Relaxed structures: Im-3m Li(100) on P4/mmm MnPt(001)

5 cells of Li(100) on 4 of MnPt(001), with [012] along [110]; the film is strained by +2.9% and +2.9% in the plane and −3.9% along its normal. The learned potential PET-MAD placed the film on the substrate, for up to three pairs of terminations. DFT then relaxed up to 6 Å on each side of the interface, with the rest of the substrate held and the rest of the film rigid, and the same atoms of each slab alone.

The interface (Li35Mn32Pt32), relaxed in r2SCAN+rVV10:
99
Lattice="7.9918 0 0 0 7.9918 0 0 0 38.4" pbc="T T F"
Mn 0 0 7.246
Mn 3.996 0 7.246
Mn 1.998 1.998 7.246
Mn 5.994 1.998 7.246
Mn 0 3.996 7.246
Mn 3.996 3.996 7.246
Mn 1.998 5.994 7.246
Mn 5.994 5.994 7.246
Pt 1.998 0 9.07
Pt 5.994 0 9.07
Pt 0 1.998 9.07
Pt 3.996 1.998 9.07
Pt 1.998 3.996 9.07
Pt 5.994 3.996 9.07
Pt 0 5.994 9.07
Pt 3.996 5.994 9.07
Mn 0 0 10.895
Mn 3.996 0 10.895
Mn 1.998 1.998 10.895
Mn 5.994 1.998 10.895
Mn 0 3.996 10.895
Mn 3.996 3.996 10.895
Mn 1.998 5.994 10.895
Mn 5.994 5.994 10.895
Pt 1.998 0 12.719
Pt 5.994 0 12.719
Pt 0 1.998 12.719
Pt 3.996 1.998 12.719
Pt 1.998 3.996 12.719
Pt 5.994 3.996 12.719
Pt 0 5.994 12.719
Pt 3.996 5.994 12.719
Mn 0 0 14.544
Mn 3.996 0 14.544
Mn 1.998 1.998 14.544
Mn 5.994 1.998 14.544
Mn 0 3.996 14.544
Mn 3.996 3.996 14.544
Mn 1.998 5.994 14.544
Mn 5.994 5.994 14.544
Pt 1.998 0 16.354
Pt 0.001 1.999 16.36
Pt 3.997 1.998 16.354
Pt 1.998 3.997 16.361
Pt 5.995 3.996 16.357
Pt 0 5.993 16.356
Pt 3.998 5.993 16.362
Pt 5.995 7.991 16.361
Mn 3.993 0.003 18.223
Mn 2.002 1.994 18.224
Mn 5.997 2.003 18.228
Mn 4.005 3.988 18.227
Mn 7.981 4.001 18.238
Mn 1.99 6.001 18.227
Mn 6.009 5.989 18.238
Mn 0.001 7.986 18.229
Pt 3.994 5.998 19.948
Pt 2.001 0.012 19.99
Pt 5.99 0.013 19.97
Pt 0.007 1.986 19.973
Pt 3.996 1.985 19.985
Pt 2.002 3.99 19.951
Pt 5.984 3.983 20.014
Pt 0.016 6.006 20.017
Li 0.03 3.954 21.533
Li 5.968 6.035 21.518
Li 3.927 3.978 21.583
Li 2.078 6.009 21.594
Li 7.975 0.049 21.679
Li 2.027 2.022 21.707
Li 6.006 1.956 21.675
Li 3.98 7.963 21.698
Li 5.791 4.249 23.539
Li 0.176 5.779 23.53
Li 0.132 2.678 24.236
Li 5.813 7.255 24.225
Li 1.78 0.052 24.334
Li 4.308 1.878 24.351
Li 2.96 4.897 24.439
Li 7.01 0.906 26.326
Li 2.215 2.504 26.326
Li 5.412 4.103 26.326
Li 0.617 5.701 26.326
Li 3.814 7.299 26.326
Li 1.414 0.109 27.949
Li 4.611 1.707 27.949
Li 7.808 3.306 27.949
Li 3.013 4.904 27.949
Li 6.209 6.503 27.949
Li 7.008 0.914 29.539
Li 2.213 2.513 29.539
Li 5.41 4.111 29.539
Li 0.615 5.71 29.539
Li 3.812 7.308 29.539
Li 1.41 0.117 31.308
Li 4.607 1.715 31.308
Li 7.804 3.313 31.308
Li 3.009 4.912 31.308
Li 6.205 6.51 31.308

The strained slab of Im-3m Li(100) alone (Li35), relaxed in r2SCAN+rVV10:
35
Lattice="7.9918 0 0 0 7.9918 0 0 0 23.04" pbc="T T F"
Li 1.423 0.105 6.536
Li 4.62 1.704 6.536
Li 7.816 3.302 6.536
Li 3.021 4.9 6.536
Li 6.218 6.499 6.536
Li 7.021 0.903 8.306
Li 2.225 2.501 8.306
Li 5.422 4.099 8.306
Li 0.627 5.698 8.306
Li 3.824 7.296 8.306
Li 1.427 0.098 9.896
Li 4.624 1.697 9.896
Li 7.821 3.295 9.896
Li 3.026 4.893 9.896
Li 6.223 6.492 9.896
Li 7.023 0.895 11.522
Li 2.228 2.493 11.522
Li 5.425 4.092 11.522
Li 0.629 5.69 11.522
Li 3.826 7.288 11.522
Li 1.427 0.098 13.145
Li 4.623 1.696 13.145
Li 7.82 3.295 13.145
Li 3.025 4.893 13.145
Li 6.222 6.492 13.145
Li 7.021 0.903 14.735
Li 2.226 2.502 14.735
Li 5.423 4.1 14.735
Li 0.627 5.699 14.735
Li 3.824 7.297 14.735
Li 1.423 0.105 16.504
Li 4.62 1.704 16.504
Li 7.816 3.302 16.504
Li 3.021 4.901 16.504
Li 6.218 6.499 16.504

The interface (Li35Mn32Pt32), relaxed in r2SCAN+rVV10:
99
Lattice="7.9918 0 0 0 7.9918 0 0 0 38.4" pbc="T T F"
Pt 1.998 0 7.108
Pt 5.994 0 7.108
Pt 0 1.998 7.108
Pt 3.996 1.998 7.108
Pt 1.998 3.996 7.108
Pt 5.994 3.996 7.108
Pt 0 5.994 7.108
Pt 3.996 5.994 7.108
Mn 0 0 8.932
Mn 3.996 0 8.932
Mn 1.998 1.998 8.932
Mn 5.994 1.998 8.932
Mn 0 3.996 8.932
Mn 3.996 3.996 8.932
Mn 1.998 5.994 8.932
Mn 5.994 5.994 8.932
Pt 1.998 0 10.757
Pt 5.994 0 10.757
Pt 0 1.998 10.757
Pt 3.996 1.998 10.757
Pt 1.998 3.996 10.757
Pt 5.994 3.996 10.757
Pt 0 5.994 10.757
Pt 3.996 5.994 10.757
Mn 0 0 12.581
Mn 3.996 0 12.581
Mn 1.998 1.998 12.581
Mn 5.994 1.998 12.581
Mn 0 3.996 12.581
Mn 3.996 3.996 12.581
Mn 1.998 5.994 12.581
Mn 5.994 5.994 12.581
Pt 1.998 0 14.406
Pt 5.994 0 14.406
Pt 0 1.998 14.406
Pt 3.996 1.998 14.406
Pt 1.998 3.996 14.406
Pt 5.994 3.996 14.406
Pt 0 5.994 14.406
Pt 3.996 5.994 14.406
Mn 2 1.995 16.215
Mn 5.993 1.997 16.211
Mn 0.002 3.996 16.211
Mn 3.995 3.999 16.215
Mn 2.001 5.996 16.216
Mn 5.991 5.995 16.216
Mn 0.003 7.991 16.215
Mn 3.994 7.989 16.216
Pt 2.001 0 18.076
Pt 5.992 0.004 18.063
Pt 0 2.001 18.061
Pt 3.997 1.998 18.064
Pt 1.998 3.996 18.066
Pt 5.995 3.993 18.06
Pt 0.003 5.99 18.063
Pt 3.993 5.994 18.077
Mn 7.985 0.009 19.838
Mn 6.003 5.986 19.837
Mn 4.009 0.019 19.861
Mn 1.99 2.015 19.86
Mn 6.001 2.013 19.866
Mn 4.005 3.976 19.858
Mn 7.986 3.981 19.867
Mn 1.984 5.976 19.863
Li 1.996 0.037 21.816
Li 4 5.958 21.803
Li 6.043 0.034 21.897
Li 7.933 5.97 21.904
Li 3.99 2.036 22.039
Li 2.004 3.956 22.036
Li 7.958 1.962 22.108
Li 6.03 4.026 22.093
Li 1.811 6.271 23.846
Li 4.205 7.683 23.857
Li 4.124 4.711 24.427
Li 1.912 1.294 24.45
Li 5.699 2.09 24.55
Li 0.271 3.926 24.551
Li 7.022 7.056 24.601
Li 7.793 1.45 26.534
Li 2.998 3.048 26.534
Li 6.195 4.646 26.534
Li 1.4 6.245 26.534
Li 4.597 7.843 26.534
Li 2.197 0.653 28.157
Li 5.394 2.251 28.157
Li 0.599 3.85 28.157
Li 3.796 5.448 28.157
Li 6.992 7.046 28.157
Li 7.791 1.458 29.747
Li 2.996 3.057 29.747
Li 6.193 4.655 29.747
Li 1.398 6.253 29.747
Li 4.595 7.852 29.747
Li 2.193 0.66 31.516
Li 5.39 2.259 31.516
Li 0.595 3.857 31.516
Li 3.792 5.455 31.516
Li 6.989 7.054 31.516
